Relaxed surfaces of KTe10Sc21Zr4As20 (C2/m)

Miller indices refer to the conventional cell with roughly a = 6.8 Å, b = 19.6 Å, c = 21.5 Å, beta = 90.0°. A slab's termination, or an adsorbate's site, needn't be the most stable one. Unless it was free, the lattice is the bulk crystal's, which may come from another functional.

A (021) slab (40 As, 2 K, 42 Sc, 20 Te and 8 Zr atoms), relaxed in r2SCAN with the first 88 atoms held:
112
Lattice="6.7767 0 0 3.4037 23.6507 0 0 0 38.23" pbc="T T F"
Zr 4.505 2.381 12.052
As 4.527 20.935 12.218
Sc 7.914 15.845 12.367
As 6.766 0.95 12.704
Sc 6.784 19.507 12.868
As 3.394 14.414 13.032
Te 5.628 4.805 13.064
Sc 5.66 23.156 13.362
As 9.041 18.078 13.516
Sc 5.65 12.952 13.671
Sc 1.127 3.218 13.843
K 6.777 8.085 13.757
As 7.916 21.744 13.998
Sc 4.521 16.666 14.152
As 3.383 1.757 14.482
Te 7.925 11.366 14.45
Sc 3.396 20.314 14.646
As 6.787 15.221 14.81
Te 2.268 5.633 14.871
Sc 5.639 0.326 15.147
As 5.653 18.886 15.296
Zr 2.272 13.789 15.462
Sc 4.513 4.019 15.603
As 4.525 22.551 15.778
Sc 7.909 17.478 15.94
Te 4.521 12.162 16.212
As 6.771 2.563 16.265
Sc 6.784 21.123 16.427
As 3.399 16.031 16.595
Te 5.628 6.448 16.683
Sc 2.244 1.131 16.915
As 9.044 19.694 17.075
Zr 5.66 14.599 17.244
Sc 1.127 4.817 17.365
As 7.911 23.357 17.562
Sc 4.526 18.281 17.733
As 3.383 3.374 18.044
Te 7.909 12.963 17.975
Sc 3.396 21.932 18.209
Te 2.256 7.25 18.442
As 6.782 16.839 18.373
Sc 5.639 1.932 18.685
As 5.657 20.507 18.856
Sc 2.262 15.396 19.052
Zr 4.505 5.615 19.173
As 1.121 0.519 19.343
Sc 7.921 19.082 19.503
Te 4.537 13.765 19.734
As 6.766 4.182 19.822
Sc 6.784 22.741 19.99
Te 5.644 8.051 20.206
As 3.394 17.651 20.153
Sc 2.256 2.736 20.477
As 9.044 21.313 20.64
Sc 5.652 16.194 20.814
Zr 1.117 6.424 20.956
As 4.512 1.327 21.122
Sc 4.526 19.888 21.271
Te 7.897 14.58 21.547
As 3.378 4.993 21.607
Sc 3.396 23.55 21.772
As 6.782 18.456 21.935
Te 2.24 8.847 21.967
Sc 5.644 3.547 22.265
As 5.653 22.12 22.419
Sc 9.038 16.995 22.574
Sc 4.515 7.261 22.746
K 3.388 12.128 22.66
As 1.124 2.135 22.901
Sc 7.909 20.708 23.055
As 6.771 5.799 23.386
Te 4.537 15.409 23.354
Sc 3.381 0.706 23.549
As 3.399 19.263 23.714
Te 5.656 9.676 23.774
Sc 2.251 4.368 24.05
As 9.041 22.929 24.199
Zr 5.66 17.832 24.365
Sc 7.901 8.062 24.507
As 4.51 2.943 24.681
Sc 4.521 21.52 24.843
Te 7.909 16.205 25.115
As 3.383 6.605 25.168
Sc 6.769 1.515 25.33
As 6.787 20.074 25.498
Sc 5.632 5.174 25.818
As 2.252 0.086 25.978
Zr 9.048 18.641 26.147
Te 1.991 0.074 7.765
Sc 4.642 0.221 8.725
As 9.702 21.792 9.099
Te 5.693 2.752 9.221
Sc 5.625 21.641 9.904
As 8.028 20.145 10.175
Zr 1.182 1.423 10.37
As 3.433 0.076 11.046
Te 2.239 3.899 11.11
Sc 3.479 18.792 11.286
As 5.714 17.286 11.598
Sc 9.034 22.306 11.724
Sc 7.926 22.364 26.468
As 1.06 3.719 26.603
Sc 3.296 2.233 26.915
Te 4.535 17.129 27.039
As 3.353 20.953 27.158
Sc 5.59 19.588 27.915
As 5.529 0.894 28.007
Sc 4.543 23.055 28.305
Te 7.895 18.269 28.949
As 7.26 22.916 29.09
Sc 8.894 20.802 29.475
Te 4.74 21.042 30.465

A (112) slab (40 As, 2 K, 42 Sc, 20 Te and 8 Zr atoms), relaxed in r2SCAN with the first 61 atoms held:
112
Lattice="10.3486 0 0 4.4427 25.0622 0 0 0 30.0346" pbc="T T F"
As 4.44 2.592 12.056
Te 8.129 23.671 12.171
Sc 7.393 7.945 12.263
Te 11.096 17.293 12.346
Sc 6.666 4.164 12.501
As 10.352 13.297 12.466
Sc 5.934 0.342 12.719
As 9.611 9.507 12.7
As 8.873 5.729 12.928
Sc 12.55 14.893 12.909
Sc 11.817 11.071 13.127
As 8.131 1.939 13.162
Te 11.83 23.005 13.282
Sc 11.09 7.29 13.364
Te 4.448 16.627 13.457
Sc 10.338 3.514 13.594
As 3.695 12.643 13.572
As 2.96 8.858 13.799
Sc 14.031 24.757 13.807
As 2.219 5.067 14.03
Zr 5.915 14.211 14.013
Sc 5.181 10.408 14.223
As 1.478 1.283 14.255
Te 5.19 22.357 14.377
Sc 4.435 6.635 14.464
Te 8.1 15.969 14.556
Sc 3.699 2.861 14.708
As 7.394 11.989 14.669
As 6.652 8.201 14.9
Zr 7.403 24.121 14.917
As 5.913 4.414 15.128
Sc 9.612 13.58 15.118
Sc 8.869 9.758 15.338
As 5.174 0.626 15.36
Te 8.851 21.719 15.455
Sc 8.132 5.98 15.565
K 10.354 18.511 15.565
Te 11.856 15.303 15.675
Sc 7.395 2.202 15.792
As 11.09 11.334 15.77
As 10.352 7.546 16.001
Sc 11.095 23.442 16.012
As 9.612 3.759 16.23
Zr 2.956 12.901 16.213
Sc 2.217 9.099 16.421
As 13.313 25.033 16.461
Te 12.608 21.054 16.573
Sc 1.481 5.325 16.666
Te 5.169 14.665 16.753
Sc 0.734 1.552 16.907
As 4.438 10.677 16.875
As 3.697 6.893 17.1
Zr 4.444 22.811 17.117
As 2.956 3.102 17.331
Sc 6.676 12.266 17.323
Sc 5.926 8.446 17.536
As 6.663 24.379 17.557
Te 5.911 20.395 17.673
Sc 5.174 4.67 17.765
Te 8.877 14.017 17.848
As 8.133 10.021 17.968
Te 10.044 4.631 7.431
Sc 1.815 3.348 8.492
Te 2.996 0.798 8.689
As 4.006 4.714 8.729
Sc 6.197 6.042 9.421
Zr 5.205 2.48 9.59
As 8.236 7.737 9.62
Te 6.716 0.048 9.762
As 7.455 3.85 9.874
Sc 9.662 5.498 10.18
Sc 10.504 9.076 10.268
K 12.477 21.801 10.27
As 2.291 10.796 10.465
Sc 8.862 1.722 10.617
As 1.565 7.003 10.713
As 0.78 3.261 10.967
Te 4.469 24.37 10.956
Sc 4.563 12.163 11.122
Sc 3.644 8.657 11.302
As 6.684 13.875 11.35
Sc 3.018 4.894 11.394
Zr 2.205 1.028 11.566
As 5.954 10.107 11.588
As 5.194 6.421 11.834
Sc 8.954 15.401 12.005
Sc 8.087 11.772 12.176
Sc 4.516 0.845 17.872
Sc 8.075 22.276 18.045
As 7.392 6.173 18.207
As 6.621 2.511 18.438
Sc 10.304 11.658 18.399
Sc 9.536 7.747 18.639
Sc 8.941 3.95 18.729
As 10.304 23.806 18.719
Sc 7.989 0.429 18.913
As 11.75 9.336 19.026
Te 12.59 13.286 19.015
As 11.038 5.62 19.318
As 10.298 1.813 19.567
Sc 2.976 7.089 19.634
Zr 3.642 10.868 19.655
Sc 2.074 3.544 19.766
As 5.146 8.675 20.13
Te 5.841 12.559 20.213
As 4.329 4.935 20.441
Sc 7.341 10.177 20.481
Sc 6.458 6.572 20.629
As 8.701 7.943 21.331
Te 9.494 11.98 21.284
Zr 10.748 9.58 21.419
Te 2.87 10.159 22.458
